Relaxed structures from a DFT study of SiC (P63mc); 4H polytype, in shear on (0001) along [1-100]

They can include metastable forms, forms that only their symmetry keeps from distorting, and reference structures, such as a clean host or a free molecule. Many lattices were held, and may come from another functional.

The crystal (SiC), relaxed in r2SCAN with its shear strain held at 1.4% and its other strains free:
{"group": "Cm", "cell": {"a": 5.328, "b": 3.077, "c": 10.075, "beta": 90.8}, "sites": [["C", "2a", 0.0003, 0, 0.3127], ["C", "2a", 0.0003, 0, 0.8127], ["C", "2a", 0.167, 0.5, 0.0621], ["C", "2a", 0.3338, 0, 0.5621], ["Si", "2a", 0.1663, 0.5, 0.2501], ["Si", "2a", 0.3331, 0, 0.7501], ["Si", "2a", 0.4997, 0.5, 0.0001], ["Si", "2a", 0.4997, 0.5, 0.5001]]}

The crystal (SiC), relaxed in r2SCAN with its shear strain held at 3.5% and its other strains free:
{"group": "Cm", "cell": {"a": 5.325, "b": 3.078, "c": 10.082, "beta": 92.0}, "sites": [["C", "2a", 0.0005, 0, 0.3127], ["C", "2a", 0.0009, 0, 0.8127], ["C", "2a", 0.1668, 0.5, 0.0621], ["C", "2a", 0.3351, 0, 0.5621], ["Si", "2a", 0.1654, 0.5, 0.2501], ["Si", "2a", 0.333, 0, 0.7501], ["Si", "2a", 0.4986, 0.5, 0.0001], ["Si", "2a", 0.4997, 0.5, 0.5001]]}

The crystal (SiC), relaxed in r2SCAN with its shear strain held at 7% and its other strains free:
{"group": "Cm", "cell": {"a": 5.315, "b": 3.081, "c": 10.108, "beta": 94.0}, "sites": [["C", "2a", 0.0007, 0, 0.3128], ["C", "2a", 0.0021, 0, 0.8129], ["C", "2a", 0.1655, 0.5, 0.0622], ["C", "2a", 0.3383, 0, 0.5623], ["Si", "2a", 0.0003, 0, 0.5], ["Si", "2a", 0.1633, 0.5, 0.2499], ["Si", "2a", 0.3335, 0, 0.7499], ["Si", "2a", 0.4963, 0.5, 0.9999]]}

The crystal (SiC), relaxed in r2SCAN with its shear strain held at 10.5% and its other strains free:
{"group": "Cm", "cell": {"a": 5.298, "b": 3.085, "c": 10.151, "beta": 95.98}, "sites": [["C", "2a", 0.0005, 0, 0.313], ["C", "2a", 0.004, 0, 0.813], ["C", "2a", 0.1625, 0.5, 0.0623], ["C", "2a", 0.3431, 0, 0.5627], ["Si", "2a", 0.0019, 0, 0.4999], ["Si", "2a", 0.1602, 0.5, 0.2497], ["Si", "2a", 0.3351, 0, 0.7498], ["Si", "2a", 0.4928, 0.5, 0.9996]]}

The crystal (SiC), relaxed in r2SCAN with its shear strain held at 14% and its other strains free:
{"group": "Cm", "cell": {"a": 5.276, "b": 3.092, "c": 10.206, "beta": 97.94}, "sites": [["C", "2a", 0.0003, 0, 0.3131], ["C", "2a", 0.006, 0, 0.8134], ["C", "2a", 0.1581, 0.5, 0.0625], ["C", "2a", 0.3492, 0, 0.563], ["Si", "2a", 0.0043, 0, 0.4998], ["Si", "2a", 0.1566, 0.5, 0.2495], ["Si", "2a", 0.3372, 0, 0.7494], ["Si", "2a", 0.4882, 0.5, 0.9993]]}

The crystal (SiC), relaxed in r2SCAN with its shear strain held at 17.5% and its other strains free:
{"group": "Cm", "cell": {"a": 5.253, "b": 3.098, "c": 10.271, "beta": 99.88}, "sites": [["C", "2a", 0.0093, 0, 0.8138], ["C", "2a", 0.152, 0.5, 0.0626], ["C", "2a", 0.357, 0, 0.5636], ["C", "2a", 0.4992, 0.5, 0.3133], ["Si", "2a", 0.0078, 0, 0.4997], ["Si", "2a", 0.1517, 0.5, 0.2492], ["Si", "2a", 0.3408, 0, 0.7493], ["Si", "2a", 0.4821, 0.5, 0.9985]]}

The crystal (SiC), relaxed in r2SCAN with its shear strain held at 21% and its other strains free:
{"group": "Cm", "cell": {"a": 5.225, "b": 3.105, "c": 10.348, "beta": 101.8}, "sites": [["C", "2a", 0.0016, 0, 0.6865], ["C", "2a", 0.1336, 0.5, 0.4356], ["C", "2a", 0.3561, 0, 0.9375], ["C", "2a", 0.4871, 0.5, 0.1855], ["Si", "2a", 0.0255, 0, 0.0022], ["Si", "2a", 0.1549, 0.5, 0.2509], ["Si", "2a", 0.3536, 0, 0.7513], ["Si", "2a", 0.4876, 0.5, 0.5004]]}

The crystal (SiC), relaxed in r2SCAN with its shear strain held at 24.5% and its other strains free:
{"group": "Cm", "cell": {"a": 5.203, "b": 3.108, "c": 10.43, "beta": 103.69}, "sites": [["C", "2a", 0.003, 0, 0.6863], ["C", "2a", 0.1235, 0.5, 0.4347], ["C", "2a", 0.3655, 0, 0.9377], ["C", "2a", 0.4817, 0.5, 0.1847], ["Si", "2a", 0.0352, 0, 0.0032], ["Si", "2a", 0.1493, 0.5, 0.2512], ["Si", "2a", 0.3594, 0, 0.752], ["Si", "2a", 0.4824, 0.5, 0.5003]]}

The crystal (SiC), relaxed in r2SCAN with its shear strain held at 28% and its other strains free:
{"group": "Cm", "cell": {"a": 5.183, "b": 3.108, "c": 10.408, "beta": 103.12}, "sites": [["C", "2a", 0.1782, 0, 0.5661], ["C", "2a", 0.2912, 0.5, 0.8163], ["C", "2a", 0.3182, 0, 0.3137], ["C", "2a", 0.4389, 0, 0.0626], ["Si", "2a", 0.0431, 0, 0.9958], ["Si", "2a", 0.1136, 0.5, 0.2477], ["Si", "2a", 0.391, 0, 0.7484], ["Si", "2a", 0.4757, 0, 0.4995]]}

The crystal (SiC), relaxed in r2SCAN with its shear strain held at 29.75% and its other strains free:
{"group": "Cm", "cell": {"a": 5.173, "b": 3.105, "c": 10.368, "beta": 102.12}, "sites": [["C", "2a", 0.1723, 0, 0.5665], ["C", "2a", 0.2867, 0.5, 0.8169], ["C", "2a", 0.3195, 0, 0.3137], ["C", "2a", 0.4455, 0, 0.0627], ["Si", "2a", 0.0505, 0, 0.9952], ["Si", "2a", 0.1171, 0.5, 0.2475], ["Si", "2a", 0.3862, 0, 0.7482], ["Si", "2a", 0.4721, 0, 0.4994]]}

The crystal (SiC), relaxed in r2SCAN with its shear strain held at 28.88% and its other strains free:
{"group": "Cm", "cell": {"a": 5.177, "b": 3.106, "c": 10.387, "beta": 102.61}, "sites": [["C", "2a", 0.1755, 0, 0.5662], ["C", "2a", 0.2864, 0.5, 0.8167], ["C", "2a", 0.3194, 0, 0.3136], ["C", "2a", 0.4434, 0, 0.0626], ["Si", "2a", 0.0486, 0, 0.9955], ["Si", "2a", 0.1159, 0.5, 0.2475], ["Si", "2a", 0.3867, 0, 0.7484], ["Si", "2a", 0.4741, 0, 0.4994]]}

The crystal (SiC), relaxed in r2SCAN with its shear strain held at 29.32% and its other strains free:
{"group": "Cm", "cell": {"a": 5.176, "b": 3.102, "c": 10.378, "beta": 102.37}, "sites": [["C", "2a", 0.1748, 0, 0.566], ["C", "2a", 0.2776, 0.5, 0.8169], ["C", "2a", 0.3221, 0, 0.3136], ["C", "2a", 0.448, 0, 0.0627], ["Si", "2a", 0.0542, 0, 0.9953], ["Si", "2a", 0.1194, 0.5, 0.2476], ["Si", "2a", 0.3797, 0, 0.7485], ["Si", "2a", 0.4742, 0, 0.4994]]}

The crystal (SiC), relaxed in PBEsol with its shear strain held at 1.4% and its other strains free:
{"group": "Cm", "cell": {"a": 5.334, "b": 3.08, "c": 10.083, "beta": 90.8}, "sites": [["C", "2a", 0.0003, 0, 0.3127], ["C", "2a", 0.0003, 0, 0.8127], ["C", "2a", 0.167, 0.5, 0.0621], ["C", "2a", 0.3339, 0, 0.5621], ["Si", "2a", 0.1662, 0.5, 0.2501], ["Si", "2a", 0.333, 0, 0.7501], ["Si", "2a", 0.4996, 0.5, 0.0001], ["Si", "2a", 0.4997, 0.5, 0.5001]]}

The crystal (SiC), relaxed in PBEsol with its shear strain held at 3.5% and its other strains free:
{"group": "Cm", "cell": {"a": 5.33, "b": 3.081, "c": 10.089, "beta": 92.0}, "sites": [["C", "2a", 0.0006, 0, 0.3127], ["C", "2a", 0.001, 0, 0.8127], ["C", "2a", 0.167, 0.5, 0.0621], ["C", "2a", 0.3353, 0, 0.5621], ["Si", "2a", 0.1652, 0.5, 0.2501], ["Si", "2a", 0.3328, 0, 0.7501], ["Si", "2a", 0.4986, 0.5, 0.0001], ["Si", "2a", 0.4996, 0.5, 0.5001]]}

The crystal (SiC), relaxed in PBEsol with its shear strain held at 7% and its other strains free:
{"group": "Cm", "cell": {"a": 5.319, "b": 3.084, "c": 10.116, "beta": 94.0}, "sites": [["C", "2a", 0.0009, 0, 0.3128], ["C", "2a", 0.0024, 0, 0.8129], ["C", "2a", 0.1657, 0.5, 0.0622], ["C", "2a", 0.3387, 0, 0.5623], ["Si", "2a", 0.0002, 0, 0.5], ["Si", "2a", 0.163, 0.5, 0.2499], ["Si", "2a", 0.3332, 0, 0.7499], ["Si", "2a", 0.496, 0.5, 0.9999]]}

The crystal (SiC), relaxed in PBEsol with its shear strain held at 10.5% and its other strains free:
{"group": "Cm", "cell": {"a": 5.301, "b": 3.089, "c": 10.156, "beta": 95.98}, "sites": [["C", "2a", 0.0007, 0, 0.313], ["C", "2a", 0.0045, 0, 0.8131], ["C", "2a", 0.1626, 0.5, 0.0623], ["C", "2a", 0.3438, 0, 0.5627], ["Si", "2a", 0.0018, 0, 0.4999], ["Si", "2a", 0.1597, 0.5, 0.2496], ["Si", "2a", 0.3348, 0, 0.7497], ["Si", "2a", 0.4921, 0.5, 0.9996]]}

The crystal (SiC), relaxed in PBEsol with its shear strain held at 14% and its other strains free:
{"group": "Cm", "cell": {"a": 5.278, "b": 3.095, "c": 10.212, "beta": 97.94}, "sites": [["C", "2a", 0.0005, 0, 0.3131], ["C", "2a", 0.0069, 0, 0.8134], ["C", "2a", 0.1581, 0.5, 0.0626], ["C", "2a", 0.3502, 0, 0.5632], ["Si", "2a", 0.0043, 0, 0.4997], ["Si", "2a", 0.1559, 0.5, 0.2494], ["Si", "2a", 0.337, 0, 0.7495], ["Si", "2a", 0.4871, 0.5, 0.9991]]}

The crystal (SiC), relaxed in PBEsol with its shear strain held at 17.5% and its other strains free:
{"group": "Cm", "cell": {"a": 5.25, "b": 3.103, "c": 10.275, "beta": 99.89}, "sites": [["C", "2a", 0.0001, 0, 0.3133], ["C", "2a", 0.0107, 0, 0.814], ["C", "2a", 0.151, 0.5, 0.0626], ["C", "2a", 0.3585, 0, 0.5639], ["Si", "2a", 0.0078, 0, 0.4997], ["Si", "2a", 0.151, 0.5, 0.2489], ["Si", "2a", 0.3409, 0, 0.7492], ["Si", "2a", 0.48, 0.5, 0.9984]]}

The crystal (SiC), relaxed in PBEsol with its shear strain held at 21% and its other strains free:
{"group": "Cm", "cell": {"a": 5.224, "b": 3.107, "c": 10.343, "beta": 101.81}, "sites": [["C", "2a", 0.0013, 0, 0.6865], ["C", "2a", 0.1317, 0.5, 0.4352], ["C", "2a", 0.3575, 0, 0.9375], ["C", "2a", 0.4841, 0.5, 0.1852], ["Si", "2a", 0.029, 0, 0.0026], ["Si", "2a", 0.1541, 0.5, 0.251], ["Si", "2a", 0.3549, 0, 0.7516], ["Si", "2a", 0.4874, 0.5, 0.5004]]}

The crystal (SiC), relaxed in PBEsol with its shear strain held at 24.5% and its other strains free:
{"group": "Cm", "cell": {"a": 5.199, "b": 3.11, "c": 10.419, "beta": 103.71}, "sites": [["C", "2a", 0.0031, 0, 0.6864], ["C", "2a", 0.1204, 0.5, 0.4343], ["C", "2a", 0.3679, 0, 0.9375], ["C", "2a", 0.477, 0.5, 0.1841], ["Si", "2a", 0.0404, 0, 0.0039], ["Si", "2a", 0.1477, 0.5, 0.2513], ["Si", "2a", 0.3618, 0, 0.7521], ["Si", "2a", 0.4816, 0.5, 0.5005]]}

The crystal (SiC), relaxed in PBEsol with its shear strain held at 28% and its other strains free:
{"group": "Cm", "cell": {"a": 5.177, "b": 3.103, "c": 10.383, "beta": 103.1}, "sites": [["C", "2a", 0.1754, 0, 0.5664], ["C", "2a", 0.2755, 0.5, 0.8179], ["C", "2a", 0.3219, 0, 0.3136], ["C", "2a", 0.447, 0, 0.0626], ["Si", "2a", 0.0553, 0, 0.9944], ["Si", "2a", 0.1194, 0.5, 0.2471], ["Si", "2a", 0.3804, 0, 0.7487], ["Si", "2a", 0.4752, 0, 0.4994]]}

The crystal (SiC), relaxed in RPBE with its shear strain held at 1.4% and its other strains free:
{"group": "Cm", "cell": {"a": 5.382, "b": 3.108, "c": 10.174, "beta": 90.8}, "sites": [["C", "2a", 0.0003, 0, 0.3127], ["C", "2a", 0.0003, 0, 0.8127], ["C", "2a", 0.167, 0.5, 0.0621], ["C", "2a", 0.3338, 0, 0.5621], ["Si", "2a", 0.1663, 0.5, 0.2501], ["Si", "2a", 0.333, 0, 0.7501], ["Si", "2a", 0.4996, 0.5, 0.0002], ["Si", "2a", 0.4997, 0.5, 0.5002]]}

The crystal (SiC), relaxed in RPBE with its shear strain held at 3.5% and its other strains free:
{"group": "Cm", "cell": {"a": 5.379, "b": 3.109, "c": 10.18, "beta": 92.0}, "sites": [["C", "2a", 0.0005, 0, 0.3127], ["C", "2a", 0.0009, 0, 0.8127], ["C", "2a", 0.1668, 0.5, 0.0621], ["C", "2a", 0.3352, 0, 0.5621], ["Si", "2a", 0.1653, 0.5, 0.2501], ["Si", "2a", 0.333, 0, 0.7501], ["Si", "2a", 0.4986, 0.5, 0.0001], ["Si", "2a", 0.4997, 0.5, 0.5001]]}

The crystal (SiC), relaxed in RPBE with its shear strain held at 7% and its other strains free:
{"group": "Cm", "cell": {"a": 5.368, "b": 3.111, "c": 10.208, "beta": 94.0}, "sites": [["C", "2a", 0.0007, 0, 0.3128], ["C", "2a", 0.0021, 0, 0.8128], ["C", "2a", 0.1656, 0.5, 0.0622], ["C", "2a", 0.3384, 0, 0.5623], ["Si", "2a", 0.0003, 0, 0.5], ["Si", "2a", 0.1633, 0.5, 0.2499], ["Si", "2a", 0.3334, 0, 0.7499], ["Si", "2a", 0.4963, 0.5, 0.9999]]}

The crystal (SiC), relaxed in RPBE with its shear strain held at 10.5% and its other strains free:
{"group": "Cm", "cell": {"a": 5.35, "b": 3.117, "c": 10.249, "beta": 95.98}, "sites": [["C", "2a", 0.0007, 0, 0.313], ["C", "2a", 0.0039, 0, 0.8131], ["C", "2a", 0.1626, 0.5, 0.0623], ["C", "2a", 0.3432, 0, 0.5626], ["Si", "2a", 0.0018, 0, 0.5], ["Si", "2a", 0.1602, 0.5, 0.2497], ["Si", "2a", 0.3349, 0, 0.7497], ["Si", "2a", 0.4927, 0.5, 0.9997]]}

The crystal (SiC), relaxed in RPBE with its shear strain held at 14% and its other strains free:
{"group": "Cm", "cell": {"a": 5.329, "b": 3.122, "c": 10.307, "beta": 97.94}, "sites": [["C", "2a", 0.0003, 0, 0.3131], ["C", "2a", 0.006, 0, 0.8133], ["C", "2a", 0.1584, 0.5, 0.0625], ["C", "2a", 0.3493, 0, 0.5631], ["Si", "2a", 0.0043, 0, 0.4997], ["Si", "2a", 0.1566, 0.5, 0.2495], ["Si", "2a", 0.3369, 0, 0.7496], ["Si", "2a", 0.4882, 0.5, 0.9992]]}

The crystal (SiC), relaxed in RPBE with its shear strain held at 17.5% and its other strains free:
{"group": "Cm", "cell": {"a": 5.304, "b": 3.128, "c": 10.371, "beta": 99.88}, "sites": [["C", "2a", 0.0094, 0, 0.8138], ["C", "2a", 0.1518, 0.5, 0.0625], ["C", "2a", 0.3573, 0, 0.5637], ["C", "2a", 0.4997, 0.5, 0.3133], ["Si", "2a", 0.0079, 0, 0.4998], ["Si", "2a", 0.1519, 0.5, 0.2491], ["Si", "2a", 0.3406, 0, 0.7493], ["Si", "2a", 0.4815, 0.5, 0.9985]]}

The crystal (SiC), relaxed in RPBE with its shear strain held at 21% and its other strains free:
{"group": "Cm", "cell": {"a": 5.275, "b": 3.135, "c": 10.448, "beta": 101.8}, "sites": [["C", "2a", 0.0015, 0, 0.6866], ["C", "2a", 0.1332, 0.5, 0.4353], ["C", "2a", 0.3564, 0, 0.9376], ["C", "2a", 0.4866, 0.5, 0.1855], ["Si", "2a", 0.0264, 0, 0.0023], ["Si", "2a", 0.1548, 0.5, 0.2509], ["Si", "2a", 0.3537, 0, 0.7515], ["Si", "2a", 0.4875, 0.5, 0.5003]]}

The crystal (SiC), relaxed in RPBE with its shear strain held at 24.5% and its other strains free:
{"group": "Cm", "cell": {"a": 5.251, "b": 3.139, "c": 10.528, "beta": 103.69}, "sites": [["C", "2a", 0.0028, 0, 0.6864], ["C", "2a", 0.1225, 0.5, 0.4347], ["C", "2a", 0.366, 0, 0.9374], ["C", "2a", 0.4812, 0.5, 0.1847], ["Si", "2a", 0.0363, 0, 0.0034], ["Si", "2a", 0.1492, 0.5, 0.2514], ["Si", "2a", 0.3598, 0, 0.7517], ["Si", "2a", 0.4821, 0.5, 0.5003]]}

The crystal (SiC), relaxed in RPBE with its shear strain held at 28.88% and its other strains free:
{"group": "Cm", "cell": {"a": 5.226, "b": 3.132, "c": 10.478, "beta": 102.61}, "sites": [["C", "2a", 0.174, 0, 0.5661], ["C", "2a", 0.2799, 0.5, 0.8172], ["C", "2a", 0.3211, 0, 0.3136], ["C", "2a", 0.4472, 0, 0.0627], ["Si", "2a", 0.0541, 0, 0.9949], ["Si", "2a", 0.1184, 0.5, 0.2475], ["Si", "2a", 0.3818, 0, 0.7485], ["Si", "2a", 0.4737, 0, 0.4995]]}

The crystal (SiC), relaxed in RPBE with its shear strain held at 28% and its other strains free:
{"group": "Cm", "cell": {"a": 5.229, "b": 3.135, "c": 10.5, "beta": 103.11}, "sites": [["C", "2a", 0.1765, 0, 0.5661], ["C", "2a", 0.2864, 0.5, 0.8168], ["C", "2a", 0.3193, 0, 0.3136], ["C", "2a", 0.442, 0, 0.0626], ["Si", "2a", 0.0478, 0, 0.9952], ["Si", "2a", 0.1154, 0.5, 0.2476], ["Si", "2a", 0.3877, 0, 0.7485], ["Si", "2a", 0.475, 0, 0.4995]]}
